Relaxed surfaces of SiTcW8 (Pmma)

Miller indices refer to the conventional cell with roughly a = 4.5 Å, b = 4.5 Å, c = 30.8 Å. A slab's termination, or an adsorbate's site, needn't be the most stable one. Unless it was free, the lattice is the bulk crystal's, which may come from another functional.

A (001) slab with W14 beyond the crystal's formula (6 Si, 6 Tc and 62 W atoms), relaxed in r2SCAN:
74
Lattice="4.4702 0 0 0 4.4702 0 0 0 72.4256" pbc="T T F"
Si 1.118 2.235 7.876
W 1.118 0 8.997
Tc 3.353 2.235 9.01
W 3.353 0 10.458
W 1.118 2.235 10.538
W 1.118 0 12.096
W 3.353 2.235 12.101
W 3.353 0 13.654
W 1.118 2.235 13.67
W 1.118 0 15.269
W 3.353 2.235 15.266
W 3.353 0 16.843
W 1.118 2.235 16.843
W 1.118 0 18.438
W 3.353 2.235 18.435
W 3.353 0 20.019
W 1.118 2.235 20.02
W 1.118 0 21.61
W 3.353 2.235 21.606
W 3.353 0 23.195
W 1.118 2.235 23.192
W 1.118 0 24.783
W 3.353 2.235 24.776
W 3.353 0 26.371
W 1.118 2.235 26.365
W 3.353 2.235 27.946
W 1.118 0 27.961
W 1.118 2.235 29.53
W 3.353 0 29.553
W 1.118 0 31.144
W 3.353 2.235 31.108
Tc 1.118 2.235 32.585
W 3.353 0 32.677
W 3.353 2.235 34.257
Tc 1.118 0 34.377
Si 3.353 0 35.517
Si 1.118 2.235 35.517
Si 1.118 0 36.908
Si 3.353 2.235 36.908
Tc 3.353 0 38.048
W 1.118 2.235 38.169
W 1.118 0 39.748
Tc 3.353 2.235 39.84
W 3.353 0 41.281
W 1.118 2.235 41.318
W 1.118 0 42.872
W 3.353 2.235 42.895
W 3.353 0 44.464
W 1.118 2.235 44.48
W 1.118 0 46.054
W 3.353 2.235 46.061
W 3.353 0 47.643
W 1.118 2.235 47.649
W 1.118 0 49.23
W 3.353 2.235 49.234
W 3.353 0 50.815
W 1.118 2.235 50.82
W 1.118 0 52.407
W 3.353 2.235 52.406
W 3.353 0 53.988
W 1.118 2.235 53.991
W 1.118 0 55.583
W 3.353 2.235 55.583
W 3.353 0 57.157
W 1.118 2.235 57.159
W 1.118 0 58.771
W 3.353 2.235 58.756
W 3.353 0 60.33
W 1.118 2.235 60.324
W 3.353 2.235 61.888
W 1.118 0 61.967
W 3.353 0 63.429
Tc 1.118 2.235 63.416
Si 3.353 2.235 64.549

A (001) slab (4 Si, 4 Tc and 32 W atoms), relaxed in r2SCAN:
40
Lattice="4.4702 0 0 0 4.4702 0 0 0 44.1496" pbc="T T F"
Si 1.118 0 7.454
Si 3.353 2.235 7.571
Tc 3.353 0 8.577
W 1.118 2.235 8.611
W 1.118 0 10.197
Tc 3.353 2.235 10.309
W 3.353 0 11.746
W 1.118 2.235 11.767
W 1.118 0 13.334
W 3.353 2.235 13.356
W 3.353 0 14.931
W 1.118 2.235 14.94
W 1.118 0 16.516
W 3.353 2.235 16.521
W 3.353 0 18.109
W 1.118 2.235 18.113
W 1.118 0 19.693
W 3.353 2.235 19.694
W 3.353 0 21.285
W 1.118 2.235 21.286
W 1.118 0 22.865
W 3.353 2.235 22.863
W 3.353 0 24.456
W 1.118 2.235 24.455
W 1.118 0 26.041
W 3.353 2.235 26.037
W 3.353 0 27.634
W 1.118 2.235 27.628
W 1.118 0 29.219
W 3.353 2.235 29.21
W 3.353 0 30.816
W 1.118 2.235 30.793
W 1.118 0 32.404
W 3.353 2.235 32.382
Tc 1.118 2.235 33.84
W 3.353 0 33.952
W 3.353 2.235 35.539
Tc 1.118 0 35.572
Si 1.118 2.235 36.578
Si 3.353 0 36.695

A (001) slab with Tc2W16 beyond the crystal's formula (14 Si, 16 Tc and 128 W atoms), relaxed in r2SCAN:
158
Lattice="6.3218 0 0 0 6.3218 0 0 0 74.9486" pbc="T T F"
Si 3.954 2.368 7.476
Si 0.793 2.368 7.568
Si 3.954 5.529 7.568
W 2.362 0.776 8.666
Tc 5.549 0.773 8.656
Tc 2.359 3.963 8.656
W 5.546 3.96 8.666
W 3.954 2.368 10.161
W 0.793 5.529 10.168
Tc 0.793 2.368 10.282
Tc 3.954 5.529 10.282
W 2.369 0.783 11.779
W 5.539 0.783 11.763
W 2.369 3.953 11.763
W 5.539 3.953 11.779
W 0.793 2.368 13.35
W 3.954 2.368 13.321
W 0.793 5.529 13.333
W 3.954 5.529 13.35
W 2.376 0.79 14.945
W 5.534 0.788 14.939
W 2.374 3.947 14.939
W 5.532 3.946 14.945
W 0.793 2.368 16.52
W 3.954 2.368 16.511
W 0.793 5.529 16.517
W 3.954 5.529 16.52
W 2.373 0.787 18.112
W 5.534 0.788 18.109
W 2.374 3.948 18.109
W 5.535 3.949 18.112
W 0.793 2.368 19.694
W 3.954 2.368 19.691
W 0.793 5.529 19.693
W 3.954 5.529 19.694
W 2.373 0.788 21.283
W 5.535 0.787 21.282
W 2.373 3.949 21.282
W 5.534 3.948 21.283
W 0.793 2.368 22.866
W 3.954 2.368 22.867
W 0.793 5.529 22.868
W 3.954 5.529 22.866
W 2.373 0.788 24.452
W 5.534 0.788 24.454
W 2.373 3.949 24.454
W 5.534 3.949 24.452
W 0.792 2.369 26.038
W 3.953 2.369 26.042
W 0.792 5.53 26.043
W 3.953 5.53 26.038
W 2.373 0.788 27.624
W 5.533 0.788 27.63
W 2.373 3.949 27.63
W 5.533 3.949 27.624
W 0.792 2.369 29.207
W 3.953 2.369 29.221
W 0.792 5.53 29.221
W 3.953 5.53 29.207
W 2.372 0.789 30.79
W 5.533 0.789 30.812
W 2.372 3.95 30.812
W 5.533 3.95 30.79
W 0.791 2.37 32.369
W 3.952 2.37 32.405
W 0.791 5.531 32.404
W 3.952 5.531 32.369
Tc 2.371 0.789 33.848
Tc 5.532 3.951 33.848
W 5.532 0.789 33.937
W 2.371 3.951 33.937
W 0.791 2.37 35.518
W 3.951 5.531 35.518
Tc 3.951 2.37 35.639
Tc 0.79 5.531 35.639
Si 2.371 0.79 36.779
Si 5.532 0.79 36.778
Si 2.371 3.951 36.778
Si 5.532 3.951 36.779
Si 0.79 2.371 38.169
Si 3.951 2.371 38.17
Si 0.79 5.532 38.17
Si 3.951 5.532 38.169
Tc 5.531 0.79 39.309
Tc 2.37 3.951 39.309
W 2.37 0.791 39.431
W 5.531 3.951 39.431
W 3.951 2.371 41.011
W 0.789 5.532 41.011
Tc 0.789 2.371 41.101
Tc 3.951 5.532 41.101
W 5.531 0.791 42.545
W 2.37 3.952 42.544
W 2.37 0.791 42.58
W 5.531 3.952 42.58
W 3.95 2.372 44.136
W 0.789 5.533 44.136
W 0.789 2.372 44.158
W 3.95 5.533 44.158
W 2.369 0.792 45.741
W 5.53 0.792 45.728
W 2.369 3.953 45.727
W 5.53 3.953 45.741
W 0.788 2.373 47.324
W 3.949 2.373 47.319
W 0.788 5.533 47.319
W 3.949 5.533 47.324
W 2.369 0.792 48.911
W 5.53 0.792 48.906
W 2.369 3.953 48.906
W 5.53 3.953 48.911
W 0.788 2.373 50.496
W 3.949 2.373 50.495
W 0.788 5.534 50.495
W 3.949 5.534 50.496
W 2.368 0.793 52.083
W 5.529 0.793 52.081
W 2.368 3.954 52.081
W 5.529 3.954 52.083
W 0.788 2.373 53.665
W 3.949 2.373 53.666
W 0.787 5.535 53.666
W 3.948 5.534 53.665
W 2.368 0.793 55.255
W 5.529 0.793 55.255
W 2.368 3.954 55.257
W 5.529 3.954 55.255
W 0.787 2.373 56.836
W 3.948 2.374 56.839
W 0.788 5.534 56.839
W 3.949 5.535 56.836
W 2.368 0.793 58.429
W 5.529 0.793 58.432
W 2.368 3.954 58.437
W 5.529 3.954 58.429
W 0.79 2.376 60.003
W 3.947 2.374 60.01
W 0.788 5.534 60.01
W 3.946 5.532 60.003
W 2.368 0.793 61.599
W 5.529 0.793 61.616
W 2.368 3.954 61.628
W 5.529 3.954 61.599
W 0.783 2.369 63.169
W 3.953 2.369 63.185
W 0.783 5.539 63.185
W 3.953 5.539 63.169
Tc 2.368 0.793 64.667
Tc 5.529 3.954 64.667
W 5.529 0.793 64.781
W 2.368 3.954 64.787
W 0.776 2.362 66.283
Tc 3.963 2.359 66.293
Tc 0.773 5.549 66.293
W 3.96 5.546 66.283
Si 2.368 0.793 67.38
Si 5.529 3.954 67.38
Si 2.368 3.954 67.473

A (001) slab with Si6Tc2W2 beyond the crystal's formula (10 Si, 6 Tc and 34 W atoms), relaxed in r2SCAN:
50
Lattice="4.4702 0 0 0 4.4702 0 0 0 52.6111" pbc="T T F"
Si 3.353 0 7.859
W 3.353 2.235 9.022
Tc 1.118 0 9.11
Si 1.118 2.235 10.137
Si 3.353 0 10.278
Si 1.118 0 11.572
Si 3.353 2.235 11.561
Tc 3.353 0 12.76
W 1.118 2.235 12.88
W 1.118 0 14.429
Tc 3.353 2.235 14.524
W 3.353 0 15.976
W 1.118 2.235 16.016
W 1.118 0 17.562
W 3.353 2.235 17.583
W 3.353 0 19.159
W 1.118 2.235 19.177
W 1.118 0 20.747
W 3.353 2.235 20.751
W 3.353 0 22.338
W 1.118 2.235 22.345
W 1.118 0 23.925
W 3.353 2.235 23.925
W 3.353 0 25.513
W 1.118 2.235 25.516
W 1.118 0 27.098
W 3.353 2.235 27.095
W 3.353 0 28.686
W 1.118 2.235 28.686
W 1.118 0 30.273
W 3.353 2.235 30.267
W 3.353 0 31.864
W 1.118 2.235 31.86
W 3.353 2.235 33.434
W 1.118 0 33.452
W 3.353 0 35.049
W 1.118 2.235 35.028
W 1.118 0 36.635
W 3.353 2.235 36.595
Tc 1.118 2.235 38.087
W 3.353 0 38.182
W 3.353 2.235 39.731
Tc 1.118 0 39.851
Si 3.353 0 41.039
Si 1.118 2.235 41.05
Si 1.118 0 42.333
Si 3.353 2.235 42.474
Tc 3.353 0 43.501
W 1.118 2.235 43.589
Si 1.118 0 44.752

A (001) slab with Si4W24 beyond the crystal's formula (8 Si, 4 Tc and 56 W atoms), relaxed in r2SCAN:
68
Lattice="4.4702 0 0 0 4.4702 0 0 0 66.2001" pbc="T T F"
Si 3.353 0 7.789
Si 1.118 2.235 7.791
W 1.118 0 8.987
W 3.353 2.235 8.987
W 3.353 0 10.561
W 1.118 2.235 10.561
W 1.118 0 12.162
W 3.353 2.235 12.161
W 3.353 0 13.719
W 1.118 2.235 13.718
W 1.118 0 15.327
W 3.353 2.235 15.325
W 3.353 0 16.9
W 1.118 2.235 16.898
W 1.118 0 18.499
W 3.353 2.235 18.496
W 3.353 0 20.077
W 1.118 2.235 20.074
W 1.118 0 21.673
W 3.353 2.235 21.667
W 1.118 2.235 23.249
W 3.353 0 23.256
W 1.118 0 24.85
W 3.353 2.235 24.834
W 3.353 0 26.438
W 1.118 2.235 26.415
W 1.118 0 28.03
W 3.353 2.235 27.993
Tc 1.118 2.235 29.47
W 3.353 0 29.562
W 3.353 2.235 31.144
Tc 1.118 0 31.265
Si 3.353 0 32.404
Si 1.118 2.235 32.404
Si 1.118 0 33.796
Si 3.353 2.235 33.796
Tc 3.353 0 34.935
W 1.118 2.235 35.056
W 1.118 0 36.638
Tc 3.353 2.235 36.73
W 3.353 0 38.17
W 1.118 2.235 38.207
W 1.118 0 39.762
W 3.353 2.235 39.785
W 3.353 0 41.351
W 1.118 2.235 41.366
W 1.118 0 42.945
W 3.353 2.235 42.951
W 3.353 0 44.527
W 1.118 2.235 44.533
W 1.118 0 46.123
W 3.353 2.235 46.126
W 3.353 0 47.701
W 1.118 2.235 47.704
W 1.118 0 49.301
W 3.353 2.235 49.302
W 3.353 0 50.873
W 1.118 2.235 50.875
W 1.118 0 52.481
W 3.353 2.235 52.482
W 3.353 0 54.038
W 1.118 2.235 54.039
W 1.118 0 55.639
W 3.353 2.235 55.639
W 3.353 0 57.213
W 1.118 2.235 57.213
Si 1.118 0 58.411
Si 3.353 2.235 58.41
